Relaxed crystal structures

GeAsSe (P2221), relaxed in r2SCAN+D4:
{"group": "P222_1", "cell": {"a": 5.052, "b": 6.119, "c": 10.235}, "sites": [["Ge", "2a", 0.9594, 0, 0], ["Ge", "2d", 0.5, 0.9793, 0.25], ["As", "4e", 0.1698, 0.2389, 0.1635], ["Se", "4e", 0.6771, 0.7333, 0.0961]]}

GePS (P2221), relaxed in r2SCAN+D4:
{"group": "P222_1", "cell": {"a": 4.834, "b": 5.859, "c": 9.763}, "sites": [["Ge", "2a", 0.9539, 0, 0], ["Ge", "2d", 0.5, 0.975, 0.25], ["P", "4e", 0.1598, 0.2316, 0.1686], ["S", "4e", 0.6741, 0.7391, 0.0952]]}

Ge2HS4Cl (P1), relaxed in r2SCAN+D4:
{"group": "P1", "cell": {"a": 5.507, "b": 6.074, "c": 6.788, "alpha": 72.83, "beta": 113.77, "gamma": 116.91}, "sites": [["Ge", "1a", 0, 0, 0], ["Ge", "1a", 0.3946, 0.6041, 0.1756], ["S", "1a", 0.3315, 0.8898, 0.2745], ["S", "1a", 0.9555, 0.3088, 0.0742], ["S", "1a", 0.555, 0.7198, 0.8937], ["S", "1a", 0.7076, 0.4986, 0.4685], ["Cl", "1a", 0.1088, 0.0978, 0.7059], ["H", "1a", 0.5597, 0.4697, 0.5977]]}

Ge2O3(OH)Cl (P1), relaxed in r2SCAN+D4:
{"group": "P1", "cell": {"a": 4.942, "b": 5.159, "c": 6.769, "alpha": 71.94, "beta": 112.23, "gamma": 119.24}, "sites": [["Ge", "1a", 0, 0, 0], ["Ge", "1a", 0.3994, 0.6122, 0.1785], ["O", "1a", 0.2931, 0.8847, 0.1874], ["O", "1a", 0.0412, 0.3039, 0.0886], ["O", "1a", 0.6073, 0.7269, 0.9837], ["O", "1a", 0.6298, 0.522, 0.4323], ["Cl", "1a", 0.0655, 0.1081, 0.6875], ["H", "1a", 0.6968, 0.6608, 0.528]]}

Ge2HS4Cl (P1), relaxed in r2SCAN+D4:
{"group": "P1", "cell": {"a": 6.217, "b": 6.214, "c": 6.508, "alpha": 95.83, "beta": 100.09, "gamma": 120.62}, "sites": [["Ge", "1a", 0.3333, 0.6667, 0.123], ["Ge", "1a", 0.6672, 0.34, 0.1387], ["S", "1a", 0.2948, -0.0381, -0.0101], ["S", "1a", -0.0457, 0.297, 0.0053], ["S", "1a", 0.6067, 0.6136, -0.0189], ["S", "1a", 0.7846, 0.4611, 0.4896], ["Cl", "1a", 0.4671, 0.7696, 0.4668], ["H", "1a", 0.882, 0.3118, 0.507]]}

Ge3HS5Cl (P1), relaxed in r2SCAN+D4:
{"group": "P1", "cell": {"a": 6.179, "b": 6.299, "c": 7.014, "alpha": 85.55, "beta": 105.85, "gamma": 80.47}, "sites": [["Ge", "1a", 0, 0, 0], ["Ge", "1a", 0.5588, 0.0674, 0.2424], ["Ge", "1a", 0.1969, 0.4755, 0.8697], ["S", "1a", 0.2653, 0.9315, 0.2933], ["S", "1a", 0.8845, 0.3488, 0.8715], ["S", "1a", 0.6918, 0.8787, 0.0275], ["S", "1a", 0.0998, 0.8284, 0.7605], ["S", "1a", 0.4717, 0.4239, 0.1539], ["Cl", "1a", 0.3076, 0.3555, 0.6253], ["H", "1a", 0.7339, 1.0388, 0.4469]]}

Ge2HS4Br (P1), relaxed in r2SCAN+D4:
{"group": "P1", "cell": {"a": 5.568, "b": 6.068, "c": 6.959, "alpha": 72.75, "beta": 113.45, "gamma": 116.98}, "sites": [["Ge", "1a", 0, 0, 0], ["Ge", "1a", 0.3928, 0.6059, 0.1718], ["S", "1a", 0.3298, 0.8922, 0.2671], ["S", "1a", 0.9578, 0.3112, 0.0716], ["S", "1a", 0.56, 0.7175, 0.9009], ["S", "1a", 0.6992, 0.4987, 0.4571], ["Br", "1a", 0.1088, 0.0988, 0.6905], ["H", "1a", 0.5784, 0.5064, 0.5874]]}
